Relaxed structures from a DFT study of interstitial N in a stack of amorphous Al2O3 between TaN(001) electrodes with 4.8 more O per nm²

They can include metastable forms and reference structures, such as a clean host or a free molecule. Learned potentials proposed many of the starting structures, and made any amorphous part.

A periodic cell (Al74N66O123Ta65), relaxed in r2SCAN:
328
Lattice="11.2093 0 0 0 11.2093 0 0.498 0.6534 28.3626" pbc="T T T"
N 0.648 0.174 0.076
Ta 2.84 0.582 0.104
N 9.143 1.969 0.115
N 2.319 2.78 0.108
N 6.634 3.684 0.105
N 10.807 4.534 0.089
N 3.905 5.369 0.076
N 5.612 7.961 0.08
Ta 7.84 8.328 0.076
Ta 0.949 9.156 0.119
N 3.105 9.648 0.125
Ta 5.262 10.208 0.107
N 7.404 10.573 0.202
Ta 9.664 11.052 0.204
N 4.552 3.167 2.04
N 5.951 5.828 2.019
N 0.282 2.386 2.106
N 1.695 5.049 2.082
Ta 1.278 7.255 2.063
Ta 10.029 8.788 2.13
Ta 0.335 0.276 2.191
N 2.65 0.647 2.232
Ta 4.893 0.971 2.15
N 7.063 1.62 2.225
Ta 8.172 6.286 2.184
N 3.539 7.441 2.164
Ta 5.798 7.917 2.218
Ta 9.285 1.942 2.321
Ta 2.388 2.924 2.302
Ta 6.566 3.83 2.296
N 8.714 4.109 2.265
Ta 10.889 4.409 2.276
Ta 3.822 5.265 2.285
N 10.383 6.614 2.3
N 7.908 8.524 2.306
Ta 2.933 9.512 2.296
N 5.082 9.949 2.271
N 0.83 9.404 2.406
Ta 7.215 10.611 2.371
N 9.422 10.919 2.391
Ta 2.694 0.826 4.329
Ta 11.201 2.316 4.325
Ta 4.294 3.234 4.27
Ta 1.857 4.908 4.309
Ta 6.17 5.782 4.282
N 1.334 7.003 4.285
N 0.642 0.157 4.448
N 10.8 4.519 4.411
N 8.308 6.416 4.428
Ta 3.377 7.625 4.402
Ta 7.654 8.446 4.433
N 9.967 8.862 4.422
N 3.17 9.854 4.41
Ta 5.37 10.147 4.403
N 4.809 1.082 4.477
Ta 6.932 1.366 4.462
N 8.989 2.064 4.479
N 6.463 3.546 4.455
N 5.541 7.929 4.495
N 7.613 10.54 4.502
Ta 9.689 11.134 4.522
N 2.116 2.837 4.601
Ta 8.565 4.25 4.557
N 3.972 5.445 4.551
Ta 10.467 6.711 4.633
Ta 1.009 9.187 4.596
N 4.482 3.295 6.445
N 6.045 5.907 6.491
Ta 2.966 9.633 6.545
N 2.59 0.667 6.626
N 7.019 1.502 6.589
Ta 9.275 1.767 6.64
N 0.122 2.503 6.591
Ta 6.631 3.839 6.598
Ta 10.766 4.658 6.558
N 1.746 5.034 6.581
Ta 8.195 6.109 6.63
Ta 1.228 7.185 6.593
N 3.435 7.514 6.629
Ta 10.082 8.792 6.594
N 5.013 10.244 6.592
Ta 7.164 10.431 6.591
N 9.365 10.816 6.626
Ta 0.348 0.282 6.664
N 8.772 3.915 6.703
N 7.864 8.338 6.71
Ta 4.785 1.189 6.811
Ta 2.29 2.889 6.839
Ta 3.954 5.318 6.819
Ta 5.604 8.083 6.817
N 0.884 9.384 6.836
N 10.28 6.714 6.879
N 2.953 9.815 8.73
N 7.385 10.537 8.739
Ta 9.661 11.05 8.742
Ta 6.816 1.428 8.754
N 9.08 1.907 8.765
Ta 4.35 3.051 8.8
N 6.553 3.576 8.8
N 10.803 4.545 8.753
Ta 1.671 4.79 8.821
N 4.633 5.09 8.783
N 3.458 5.806 8.849
N 1.292 7.18 8.776
N 9.943 8.853 8.803
N 0.497 0.225 8.883
Ta 11.308 2.386 8.942
Ta 8.677 4.057 8.896
N 8.282 6.283 8.851
Ta 5.215 9.98 8.879
Ta 2.509 0.742 8.95
N 4.695 0.885 9.013
Ta 3.524 7.819 9.007
Ta 7.657 8.428 9.009
N 2.185 2.806 9.092
Ta 10.419 6.809 9.096
N 5.675 7.713 9.085
Ta 0.845 9.241 9.151
Ta 6.418 5.612 9.565
O 6.629 1.3 10.773
O 11.234 2.301 10.828
O 8.855 3.969 10.77
O 7.991 8.732 10.839
O 2.743 0.664 10.899
O 4.225 2.902 10.867
O 1.776 4.883 10.935
O 10.547 6.464 10.93
O 3.432 7.816 10.931
O 0.827 9.29 10.946
O 4.97 10.237 10.915
O 9.682 11.123 10.864
Al 4.706 0.967 11.021
O 6.212 5.235 11.324
Al 2.874 3.665 11.77
Al 8.892 9.84 11.824
Al 10.651 1.041 11.867
Al 0.619 5.841 11.937
Al 7.71 1.514 12.138
Al 4.171 9.303 12.22
Al 9.609 3.843 12.32
Al 3.25 6.756 12.377
O 9.363 2.089 12.617
O 1.506 7.184 12.705
Al 0.924 9.122 12.733
Al 2.481 0.675 12.768
O 4.404 0.989 12.785
O 3.475 5.027 12.839
O 10.173 9.166 12.825
O 2.617 9.906 12.819
O 7.928 11.057 12.785
O 2.078 2.583 12.922
O 6.652 2.754 12.914
Al 6.733 4.567 12.867
O 11.179 4.488 12.954
O 0.582 11.468 12.995
O 4.516 7.705 13.079
O 8.463 4.808 13.249
O 7.09 7.067 13.216
Al 5.446 1.87 13.887
Al 6.028 8.266 13.9
O 5.164 9.864 13.858
Al 8.448 6.403 14.022
Al 0.779 3.521 14.295
O 5.757 4.833 14.303
Al 3.978 4.527 14.521
O 10.041 7.049 14.467
Al 9.944 8.945 14.593
O 7.928 9.1 14.571
Al 7.938 10.936 14.567
O 0.604 9.247 14.666
O 2.665 0.39 14.758
O 6.638 0.952 14.852
O 4.266 2.724 14.852
Al 0.438 11.426 14.891
O 9.737 11.024 14.978
O 0.779 1.97 15.087
Al 3.912 10.324 15.065
O 2.274 4.101 15.18
Al 2.631 2.116 15.493
O 10.647 4.184 15.565
Al 6.037 5.988 15.612
O 4.017 6.079 15.614
O 7.818 6.209 15.63
Al 10.789 5.941 15.676
O 5.843 7.863 15.681
O 1.266 6.49 15.795
O 3.156 8.833 15.773
Al 1.487 8.287 15.886
Al 7.68 8.75 16.335
O 9.606 8.987 16.491
Al 6.316 0.651 16.583
Al 2.562 5.311 16.646
Al 4.25 7.725 16.649
O 7.655 10.623 16.585
O 4.781 10.964 16.552
O 0.372 11.097 16.699
Al 9.718 10.984 16.911
Al 9.74 3.412 16.962
O 8.124 4.036 17.08
O 9.935 6.295 17.176
O 9.644 1.665 17.255
O 2.549 1.834 17.257
O 6.096 5.454 17.292
O 3.971 4.22 17.355
O 6.259 2.015 17.545
Al 8.088 5.881 17.48
O 0.852 8.35 17.539
O 7.596 7.673 17.701
Al 10.341 7.909 17.724
Al 6.525 3.671 17.819
O 1.545 4.292 17.77
Al 1.55 0.464 17.907
O 3.158 6.809 17.88
O 4.964 8.757 18.004
Al 4.3 10.411 18.245
Al 2.975 3.224 18.423
O 2.605 10.402 18.371
O 10.203 3.87 18.679
Al 4.667 5.333 18.678
O 9.593 10.882 18.772
Al 1.854 7.648 18.87
Al 6.349 8.052 18.884
Al 10.004 1.427 18.996
Al 0.5 4.701 19.059
O 0.563 1.279 19.239
O 8.082 5.48 19.278
O 0.602 6.414 19.347
O 9.881 8.206 19.329
O 5.842 4.11 19.397
O 5.594 6.669 19.576
O 5.103 11.145 19.647
O 3.316 4.633 19.706
O 7.257 9.296 19.66
O 3.089 1.984 19.874
Al 9.009 9.657 20.017
Al 9.026 4.233 20.167
O 9.218 2.292 20.362
O 1.573 8.399 20.449
O 0.943 3.78 20.528
Al 6.602 5.454 20.513
Al 1.45 2.075 20.558
Al 11.041 7.625 20.598
Al 6.449 10.5 20.738
Al 4.371 1.148 20.986
O 8.176 10.962 21.076
O 10.072 5.312 21.265
O 7.61 4.228 21.374
Al 3.666 4.35 21.382
O 10.002 9.016 21.487
Al 8.71 1.265 21.711
O 4.978 5.489 21.712
O 5.917 0.654 21.827
O 7.694 6.834 21.811
O 5.877 9.138 21.85
Al 0.611 4.905 21.968
O 3.532 11.046 21.98
O 4.23 2.782 22.068
O 0.578 6.822 22.089
O 1.382 1.426 22.171
Al 1.752 8.179 22.318
O 10.153 0.6 22.541
O 2.364 4.938 22.531
Al 9.092 6.102 22.581
O 3.529 8.139 22.595
O 1.078 9.843 22.667
Al 10.524 10.069 22.744
Al 6.882 8.004 22.82
Al 4.463 9.721 22.795
O 7.71 2.056 22.943
Al 4.378 6.594 22.932
O 11.159 3.56 22.978
Al 7.446 3.787 23.039
Al 2.109 11.217 23.011
Al 11.186 1.85 23.31
Al 6.496 0.78 23.505
O 8.776 4.735 23.692
Al 4.536 3.037 23.825
O 5.834 7.011 23.819
O 9.8 7.162 23.873
O 5.986 4.114 23.968
O 7.791 8.827 24.055
O 5.601 10.335 24.075
O 1.581 7.835 24.337
O 5.128 1.515 24.415
O 3.88 5.713 24.384
O 3.172 10.32 24.367
O 1.063 0.815 24.541
Al 10.232 4.088 24.55
Al 2.301 4.924 24.51
O 10.331 9.792 24.494
O 9.969 2.31 24.622
O 2.881 3.185 24.557
O 0.483 5.251 24.592
O 7.771 11.432 24.678
Al 11.334 6.944 24.763
Al 5.545 5.549 25.071
Al 9.227 8.429 25.083
Al 6.992 9.932 25.278
Al 4.501 11.303 25.324
Al 2.482 8.946 25.352
Al 8.853 1.321 25.513
Al 2.068 2.004 25.566
Al 11.293 10.788 25.585
O 9.548 4.561 26.209
O 10.558 7.597 26.235
O 4.995 4.198 26.334
O 2.272 5.412 26.322
O 6.489 6.359 26.342
O 3.793 8.341 26.337
O 3.293 1.036 26.366
O 0.853 2.855 26.44
O 8.197 9.139 26.423
O 1.354 9.88 26.366
O 7.729 2.204 26.495
O 5.736 10.663 26.465
O 10.078 11.657 26.479
Ta 9.318 4.651 27.98
Ta 4.894 3.89 28.114
Ta 2.286 5.613 28.102
N 5.383 1.794 28.239
Ta 6.684 6.522 28.171
N 1.752 7.643 28.241
Ta 3.901 8.166 28.212
Ta 7.422 2.146 28.321
Ta 0.545 2.977 28.297
N 8.748 6.759 28.294
Ta 10.742 7.485 28.312
N 10.449 9.596 28.326

A periodic cell (Al74N66O123Ta65), relaxed in r2SCAN:
328
Lattice="11.2093 0 0 0 11.2093 0 0.498 0.6534 28.3626" pbc="T T T"
N 8.26 6.129 0.041
N 9.887 8.825 0.003
N 0.645 0.161 0.11
Ta 2.848 0.595 0.113
N 9.139 1.96 0.148
N 2.324 2.758 0.123
N 6.616 3.663 0.115
N 10.787 4.514 0.083
N 3.858 5.356 0.086
N 5.518 7.944 0.05
Ta 7.703 8.345 0.1
Ta 0.922 9.146 0.112
N 3.083 9.65 0.132
Ta 5.253 10.172 0.105
N 7.46 10.602 0.078
Ta 9.655 10.982 0.211
N 5.921 5.827 2.03
Ta 1.26 7.212 2.005
Ta 4.834 0.928 2.077
N 0.256 2.344 2.126
N 4.519 3.143 2.077
N 1.674 5.023 2.076
Ta 0.331 0.231 2.215
Ta 8.107 6.242 2.229
N 10.335 6.643 2.234
N 3.511 7.448 2.213
Ta 5.779 7.968 2.179
Ta 10.056 8.893 2.164
Ta 7.239 10.416 2.195
N 2.613 0.637 2.312
N 7.008 1.487 2.258
Ta 9.244 1.9 2.316
Ta 2.376 2.887 2.329
Ta 6.528 3.78 2.315
N 8.68 4.076 2.288
Ta 10.849 4.366 2.293
Ta 3.816 5.26 2.262
Ta 2.974 9.559 2.315
N 7.977 8.383 2.373
N 0.893 9.368 2.415
N 5.097 9.99 2.413
N 9.376 10.949 2.438
N 1.326 6.994 4.249
Ta 11.126 2.289 4.338
Ta 4.244 3.185 4.317
Ta 1.81 4.87 4.292
Ta 6.159 5.732 4.269
N 4.863 1.015 4.37
N 10.747 4.518 4.43
Ta 3.361 7.616 4.447
N 5.525 7.851 4.409
N 9.933 8.862 4.436
N 3.127 9.851 4.449
N 7.488 10.502 4.352
N 0.584 0.15 4.459
Ta 2.725 0.802 4.5
N 8.961 2.055 4.515
N 6.412 3.498 4.483
N 3.948 5.423 4.476
N 8.307 6.361 4.469
Ta 7.641 8.405 4.507
Ta 6.946 1.342 4.582
N 2.038 2.801 4.582
Ta 8.499 4.207 4.592
Ta 10.453 6.716 4.631
Ta 0.991 9.16 4.606
Ta 5.314 10.06 4.615
Ta 9.59 11.087 4.598
N 4.481 3.217 6.507
Ta 4.613 1.15 6.649
N 11.278 2.467 6.61
Ta 6.633 3.804 6.628
Ta 10.825 4.668 6.591
N 1.752 4.995 6.558
N 5.98 5.857 6.597
Ta 1.184 7.127 6.58
Ta 10.063 8.742 6.609
Ta 2.965 9.548 6.572
Ta 7.164 10.504 6.553
Ta 0.258 0.251 6.663
N 2.474 0.559 6.682
N 6.928 1.523 6.716
Ta 9.208 1.731 6.692
N 8.803 3.935 6.735
Ta 3.901 5.2 6.686
Ta 8.123 6.097 6.655
N 3.407 7.401 6.666
Ta 5.575 8.032 6.663
N 7.811 8.344 6.72
N 9.334 10.745 6.746
Ta 2.237 2.824 6.783
N 0.867 9.35 6.843
N 5.009 10.202 6.816
N 10.22 6.679 6.871
N 7.218 10.477 8.721
N 0.446 0.206 8.849
N 9.161 2.125 8.843
Ta 4.289 3.241 8.772
N 6.46 3.583 8.81
N 10.809 4.563 8.763
Ta 1.768 4.802 8.806
N 4.008 5.384 8.838
N 1.305 7.046 8.756
N 9.944 8.839 8.812
N 2.957 9.655 8.766
Ta 2.459 0.705 8.907
N 4.662 0.995 8.874
Ta 6.832 1.315 8.857
Ta 0.167 2.475 8.934
Ta 8.551 4.217 8.88
N 8.143 6.328 8.912
Ta 3.541 7.527 8.921
Ta 5.102 9.918 8.944
Ta 9.625 11.004 8.892
N 2.238 2.766 9.029
N 5.669 7.794 8.953
Ta 7.677 8.422 9.022
Ta 10.417 6.717 9.089
Ta 0.9 9.14 9.133
Ta 6.127 5.611 9.409
N 8.578 1.336 9.907
O 3.384 7.355 10.749
O 6.344 1.252 10.802
O 11.272 2.304 10.807
O 4.165 2.983 10.85
O 8.773 3.993 10.77
O 7.997 8.768 10.831
O 2.714 0.686 10.876
O 1.776 4.892 10.902
O 10.566 6.477 10.938
O 0.928 9.152 10.928
O 4.882 10.224 10.886
O 10.045 10.875 10.942
Al 4.559 1.101 10.98
O 6.162 5.326 11.196
Al 7.813 1.595 11.798
Al 2.855 3.732 11.787
Al 8.989 9.797 11.837
Al 10.695 1.048 11.873
Al 0.659 5.875 11.934
Al 9.627 3.865 12.284
Al 3.315 6.803 12.396
Al 4.266 9.587 12.415
O 9.425 2.115 12.611
O 8.011 11.12 12.625
Al 6.759 4.596 12.737
O 1.559 7.205 12.738
Al 0.964 9.08 12.736
Al 2.457 0.713 12.79
O 4.377 0.974 12.758
O 6.703 2.783 12.762
O 3.481 5.074 12.85
O 2.612 9.95 12.816
O 2.086 2.619 12.925
O 11.205 4.52 12.944
O 4.577 7.878 12.934
O 10.226 9.099 12.858
O 0.615 0.307 13.035
O 8.475 4.85 13.195
O 7.146 7.141 13.188
Al 5.522 1.889 13.779
Al 6.097 8.332 13.893
Al 8.474 6.416 14
O 5.198 9.954 13.954
O 5.795 4.885 14.206
Al 0.796 3.543 14.293
Al 8.012 11.037 14.408
Al 4.027 4.535 14.496
O 10.061 7.062 14.483
O 7.903 9.207 14.55
Al 9.998 8.949 14.616
O 0.645 9.253 14.681
O 2.706 0.422 14.784
O 6.698 0.986 14.798
O 4.333 2.737 14.781
O 9.762 11.063 14.95
Al 0.445 11.474 14.906
O 0.817 2.003 15.104
O 2.321 4.104 15.173
Al 3.937 10.388 15.176
Al 2.681 2.157 15.486
O 10.674 4.206 15.566
Al 6.07 6.003 15.565
O 4.051 6.091 15.582
O 7.842 6.209 15.602
O 5.857 7.88 15.643
Al 10.815 5.96 15.681
O 1.3 6.5 15.796
O 3.195 8.854 15.783
Al 1.526 8.297 15.894
Al 7.704 8.856 16.333
Al 6.386 0.702 16.548
O 9.625 9.021 16.473
Al 2.593 5.316 16.63
Al 4.292 7.733 16.642
O 7.711 10.687 16.644
O 4.847 11.016 16.589
O 0.372 11.128 16.702
Al 9.701 11.029 16.909
Al 9.758 3.441 16.962
O 8.149 4.075 17.077
O 2.589 1.859 17.25
O 9.956 6.327 17.173
O 9.654 1.697 17.258
O 3.999 4.239 17.345
O 6.112 5.494 17.262
O 6.285 2.068 17.501
Al 8.106 5.92 17.458
O 0.877 8.363 17.539
O 7.615 7.72 17.66
Al 10.359 7.942 17.715
Al 6.544 3.716 17.8
O 1.572 4.308 17.763
Al 1.572 0.494 17.892
O 3.191 6.82 17.87
O 4.997 8.782 17.989
O 2.641 10.434 18.334
Al 4.341 10.44 18.258
Al 3.006 3.241 18.421
O 10.223 3.895 18.677
Al 4.682 5.364 18.67
O 9.619 10.907 18.778
Al 1.875 7.65 18.87
Al 6.381 8.073 18.868
Al 10.027 1.45 18.997
Al 0.527 4.712 19.054
O 0.589 1.306 19.228
O 8.1 5.519 19.266
O 0.623 6.423 19.347
O 9.903 8.23 19.321
O 5.864 4.146 19.38
O 5.613 6.697 19.564
O 3.336 4.65 19.7
O 7.279 9.307 19.667
O 5.127 11.166 19.663
O 3.112 2.002 19.876
Al 9.029 9.679 20.015
Al 9.038 4.26 20.156
O 9.239 2.313 20.364
O 1.591 8.409 20.445
O 0.96 3.795 20.527
Al 6.62 5.485 20.508
Al 1.471 2.091 20.557
Al 11.055 7.636 20.594
Al 6.468 10.51 20.749
Al 4.388 1.162 20.996
O 8.192 10.979 21.076
O 10.081 5.332 21.262
O 7.621 4.245 21.363
Al 3.678 4.365 21.38
O 10.01 9.022 21.485
Al 8.725 1.283 21.711
O 4.983 5.513 21.706
O 5.932 0.664 21.839
O 7.692 6.841 21.807
O 5.882 9.147 21.848
Al 0.616 4.915 21.968
O 3.539 11.06 21.979
O 4.245 2.797 22.067
O 0.59 6.835 22.089
O 1.389 1.438 22.168
Al 1.762 8.192 22.319
O 10.16 0.607 22.549
O 2.37 4.94 22.529
Al 9.092 6.109 22.578
O 3.537 8.151 22.597
O 1.081 9.854 22.664
Al 10.525 10.073 22.748
Al 6.885 8.014 22.818
Al 4.47 9.734 22.796
O 7.722 2.068 22.944
Al 4.383 6.607 22.936
O 11.153 3.569 22.973
Al 7.447 3.797 23.028
Al 2.114 11.227 23.009
Al 11.193 1.86 23.311
Al 6.511 0.789 23.517
O 8.775 4.743 23.691
Al 4.542 3.041 23.828
O 5.841 7.019 23.824
O 9.798 7.164 23.875
O 5.988 4.125 23.961
O 7.802 8.843 24.04
O 5.609 10.345 24.071
O 1.586 7.845 24.334
O 5.137 1.523 24.42
O 3.88 5.721 24.387
O 3.174 10.327 24.364
O 1.067 0.819 24.535
Al 2.305 4.918 24.503
O 10.335 9.78 24.497
O 9.983 2.317 24.636
O 2.88 3.178 24.55
Al 10.228 4.096 24.552
O 0.486 5.254 24.589
Al 11.34 6.95 24.747
O 7.783 11.438 24.69
Al 5.55 5.555 25.067
Al 9.218 8.423 25.091
Al 6.992 9.933 25.279
Al 4.505 11.308 25.328
Al 2.49 8.951 25.356
Al 8.865 1.325 25.53
Al 2.072 2.001 25.57
Al 11.299 10.79 25.57
O 9.537 4.575 26.223
O 10.57 7.569 26.242
O 4.999 4.197 26.33
O 2.271 5.342 26.326
O 6.505 6.346 26.345
O 3.795 8.35 26.337
O 3.291 1.031 26.366
O 8.167 9.1 26.42
O 1.344 9.879 26.368
O 7.743 2.242 26.483
O 0.853 2.831 26.462
O 5.736 10.659 26.456
O 10.094 11.641 26.483
Ta 9.283 4.664 27.99
Ta 4.925 3.875 28.106
Ta 2.236 5.522 28.106
N 1.771 7.619 28.136
N 5.38 1.779 28.184
Ta 6.657 6.509 28.173
Ta 3.85 8.166 28.23
Ta 7.411 2.115 28.305
Ta 0.541 2.954 28.316
Ta 10.887 7.462 28.291

A periodic cell (Al74N66O123Ta65), relaxed in r2SCAN:
328
Lattice="11.2093 0 0 0 11.2093 0 0.498 0.6534 28.3626" pbc="T T T"
N 5.59 7.898 0.042
Ta 7.766 8.391 0.03
N 0.602 0.149 0.112
Ta 2.838 0.604 0.104
N 9.175 1.874 0.099
N 2.332 2.744 0.086
N 6.589 3.658 0.058
N 10.84 4.516 0.083
N 3.894 5.343 0.095
N 8.275 6.161 0.071
Ta 0.961 9.134 0.122
N 3.116 9.632 0.127
Ta 5.314 10.064 0.124
N 7.467 10.571 0.086
Ta 9.636 10.894 0.173
N 4.528 3.096 2.003
N 8.631 3.944 2.029
N 6.055 5.86 2.032
Ta 1.321 7.177 2.05
Ta 4.87 0.925 2.108
N 0.253 2.463 2.09
Ta 10.058 8.809 2.1
N 2.632 0.588 2.203
N 7.04 1.484 2.197
N 1.736 4.959 2.196
N 10.394 6.626 2.237
N 3.568 7.426 2.215
Ta 5.765 8.04 2.199
N 7.953 8.297 2.246
Ta 0.342 0.28 2.252
Ta 9.294 1.881 2.277
Ta 2.411 2.846 2.285
Ta 6.524 3.728 2.274
Ta 10.703 4.455 2.289
Ta 3.955 5.237 2.28
Ta 8.239 6.099 2.326
Ta 2.938 9.476 2.279
Ta 7.246 10.443 2.272
N 0.862 9.366 2.41
N 5.046 10.025 2.398
N 9.417 10.891 2.392
Ta 2.625 0.759 4.271
Ta 11.212 2.238 4.281
Ta 4.299 3.258 4.251
Ta 8.657 4.159 4.297
Ta 6.204 5.721 4.282
N 1.332 6.943 4.279
N 4.735 1.073 4.438
Ta 6.881 1.28 4.429
N 8.975 1.981 4.429
N 10.911 4.441 4.427
Ta 1.944 4.873 4.429
N 4.05 5.495 4.438
N 5.567 7.864 4.392
Ta 7.721 8.317 4.421
N 9.967 8.795 4.404
N 3.136 9.842 4.408
N 7.577 10.429 4.415
N 6.508 3.508 4.5
Ta 3.381 7.613 4.488
Ta 9.658 11.065 4.548
N 0.605 11.288 4.495
N 2.118 2.787 4.568
Ta 10.419 6.621 4.584
Ta 1.008 9.116 4.602
Ta 5.315 10.103 4.57
N 8.279 6.262 4.707
N 4.413 3.222 6.447
N 7.01 1.444 6.526
N 5.981 5.841 6.483
N 2.588 0.612 6.648
Ta 9.213 1.729 6.601
N 11.275 2.417 6.571
N 8.753 3.98 6.555
Ta 10.78 4.601 6.58
N 1.708 4.992 6.623
Ta 3.891 5.217 6.579
Ta 1.202 7.137 6.562
Ta 5.609 8.079 6.611
Ta 10.061 8.671 6.606
Ta 2.981 9.581 6.551
Ta 7.166 10.411 6.562
N 9.358 10.732 6.64
Ta 0.317 0.227 6.671
N 3.437 7.439 6.699
N 7.822 8.302 6.712
Ta 4.809 1.199 6.777
Ta 2.196 2.802 6.803
Ta 6.59 3.705 6.78
N 10.236 6.608 6.824
N 0.885 9.335 6.833
N 4.999 10.242 6.788
Ta 8.037 6.048 6.942
Ta 6.803 1.567 8.727
N 9.117 1.788 8.74
N 7.296 10.672 8.674
Ta 9.637 10.99 8.737
Ta 4.246 3.166 8.77
N 10.828 4.45 8.751
Ta 1.765 4.757 8.8
N 3.913 5.373 8.765
N 1.379 7.051 8.754
N 9.882 8.741 8.826
N 2.98 9.663 8.765
Ta 2.455 0.699 8.944
Ta 11.335 2.378 8.923
Ta 8.508 3.768 8.909
Ta 3.45 7.598 8.918
N 5.513 7.91 8.877
Ta 5.172 10.04 8.945
N 0.465 11.363 8.884
N 4.652 1 8.964
N 6.313 3.694 9.033
N 8.684 5.814 8.951
N 7.504 6.54 8.966
N 2.186 2.744 9.065
Ta 10.55 6.699 9.104
Ta 7.493 8.608 9.127
Ta 0.84 9.148 9.118
Ta 5.826 5.552 9.561
O 6.572 1.353 10.748
O 3.426 7.278 10.731
O 11.203 2.355 10.824
O 2.744 0.695 10.887
O 4.175 2.975 10.866
O 8.514 3.456 10.915
O 1.788 4.869 10.901
O 7.854 8.891 10.924
O 0.852 9.232 10.92
O 4.946 10.302 10.908
O 9.706 11.181 10.858
Al 4.705 1.124 10.979
O 10.604 6.426 10.958
O 5.985 5.346 11.36
Al 2.869 3.73 11.804
Al 8.857 9.979 11.85
Al 10.663 1.096 11.898
Al 7.802 1.816 11.95
Al 0.703 5.873 11.954
Al 9.635 3.842 12.269
Al 3.324 6.84 12.417
Al 4.294 9.681 12.436
O 1.567 7.252 12.716
Al 0.938 9.181 12.714
O 7.929 11.258 12.732
Al 2.468 0.733 12.754
O 4.425 0.974 12.756
O 9.479 2.129 12.782
Al 6.72 4.635 12.806
O 10.149 9.251 12.812
O 2.619 9.987 12.793
O 2.094 2.609 12.928
O 6.637 2.834 12.898
O 11.202 4.529 12.947
O 3.447 5.099 12.881
O 4.572 7.949 12.914
O 0.604 11.493 12.993
O 8.478 4.909 13.1
O 7.105 7.148 13.217
Al 5.483 1.893 13.859
Al 6.075 8.357 13.91
Al 8.466 6.445 13.98
O 5.193 9.987 14.005
Al 0.757 3.559 14.309
O 5.762 4.906 14.27
Al 3.995 4.559 14.529
O 10.044 7.117 14.452
Al 7.972 11.088 14.492
Al 9.95 9.012 14.574
O 7.889 9.235 14.563
O 0.613 9.292 14.649
O 2.69 0.435 14.781
O 4.285 2.754 14.814
O 6.656 1.031 14.893
Al 0.439 11.472 14.893
O 9.75 11.081 14.972
O 0.788 2.007 15.09
O 2.281 4.12 15.186
Al 3.92 10.412 15.21
Al 2.641 2.171 15.486
O 10.647 4.233 15.562
Al 6.071 6.032 15.588
O 4.003 6.12 15.599
O 7.849 6.197 15.59
Al 10.784 5.994 15.658
O 5.83 7.884 15.651
O 1.267 6.528 15.782
O 3.164 8.879 15.789
Al 1.491 8.325 15.87
Al 7.718 8.885 16.348
O 9.618 9.042 16.471
Al 6.358 0.72 16.623
Al 2.564 5.342 16.639
Al 4.259 7.744 16.642
O 4.818 11.038 16.632
O 7.7 10.71 16.652
O 0.38 11.136 16.698
Al 9.719 11.044 16.914
Al 9.75 3.456 16.964
O 8.137 4.078 17.083
O 9.941 6.346 17.161
O 9.661 1.711 17.261
O 2.567 1.873 17.252
O 3.986 4.262 17.349
O 6.108 5.509 17.276
Al 8.102 5.928 17.456
O 0.862 8.387 17.526
O 6.278 2.075 17.593
O 7.603 7.729 17.65
Al 10.35 7.957 17.709
Al 6.54 3.733 17.829
O 1.558 4.321 17.768
Al 1.565 0.504 17.9
O 3.168 6.837 17.88
O 4.976 8.787 17.993
Al 4.316 10.437 18.285
Al 2.996 3.257 18.42
O 2.618 10.439 18.363
O 10.216 3.91 18.679
Al 4.669 5.383 18.68
O 9.622 10.919 18.779
Al 1.858 7.678 18.861
Al 6.369 8.085 18.862
Al 10.026 1.464 19.001
Al 0.519 4.728 19.061
O 0.585 1.317 19.235
O 8.094 5.526 19.265
O 0.61 6.442 19.335
O 9.893 8.237 19.316
O 5.85 4.17 19.4
O 5.607 6.716 19.573
O 3.325 4.663 19.707
O 7.276 9.322 19.653
O 5.12 11.166 19.672
O 3.114 2.015 19.876
Al 9.028 9.687 20.011
Al 9.036 4.27 20.155
O 9.236 2.322 20.365
O 1.581 8.424 20.441
O 0.958 3.805 20.529
Al 6.616 5.501 20.516
Al 1.474 2.102 20.559
Al 11.049 7.639 20.592
Al 6.47 10.518 20.748
Al 4.393 1.174 20.998
O 8.196 10.981 21.079
O 10.085 5.34 21.257
O 7.627 4.256 21.366
Al 3.686 4.367 21.382
O 10.014 9.027 21.481
Al 8.73 1.286 21.71
O 4.986 5.519 21.71
O 5.941 0.675 21.835
O 7.692 6.84 21.802
O 5.888 9.152 21.844
Al 0.624 4.919 21.973
O 3.549 11.069 21.98
O 4.255 2.8 22.071
O 0.604 6.834 22.08
O 1.4 1.447 22.168
Al 1.767 8.197 22.308
O 10.171 0.614 22.541
O 2.379 4.94 22.536
Al 9.091 6.102 22.573
O 3.541 8.155 22.587
O 1.093 9.861 22.658
Al 10.54 10.082 22.733
Al 6.884 8.012 22.81
Al 4.472 9.737 22.793
O 7.733 2.071 22.948
Al 4.379 6.61 22.938
O 11.157 3.576 22.976
Al 7.459 3.799 23.029
Al 2.124 11.233 23.008
Al 11.202 1.867 23.308
Al 6.519 0.791 23.512
O 8.783 4.745 23.698
Al 4.557 3.041 23.834
O 5.841 7.026 23.823
O 9.817 7.159 23.851
O 6 4.13 23.951
O 7.809 8.825 24.038
O 5.621 10.347 24.061
O 1.595 7.846 24.326
O 5.153 1.52 24.43
O 3.887 5.725 24.392
O 3.193 10.32 24.359
O 1.08 0.813 24.529
O 2.894 3.174 24.547
Al 2.318 4.913 24.51
O 10.35 9.777 24.479
O 9.995 2.314 24.632
Al 10.235 4.097 24.57
O 0.501 5.25 24.597
Al 11.355 6.944 24.736
O 7.799 11.423 24.669
Al 5.563 5.559 25.06
Al 9.246 8.416 25.06
Al 2.506 8.945 25.349
Al 6.999 9.926 25.255
Al 4.525 11.297 25.335
Al 8.877 1.314 25.507
Al 2.087 1.996 25.562
Al 11.321 10.775 25.56
O 9.557 4.549 26.243
O 10.57 7.566 26.217
O 5.002 4.175 26.29
O 2.289 5.343 26.335
O 6.523 6.334 26.347
O 3.806 8.328 26.329
O 3.3 1.018 26.362
O 0.87 2.83 26.446
O 8.201 9.105 26.401
O 1.371 9.877 26.363
O 7.736 2.205 26.462
O 5.759 10.621 26.454
O 10.096 11.62 26.458
Ta 9.317 4.613 28.028
Ta 4.939 3.842 28.062
Ta 2.272 5.503 28.116
N 5.395 1.717 28.235
Ta 6.692 6.499 28.178
N 1.79 7.593 28.168
Ta 3.855 8.138 28.218
Ta 7.426 2.154 28.284
Ta 0.554 2.961 28.303
Ta 10.876 7.48 28.28
N 10.437 9.492 28.262
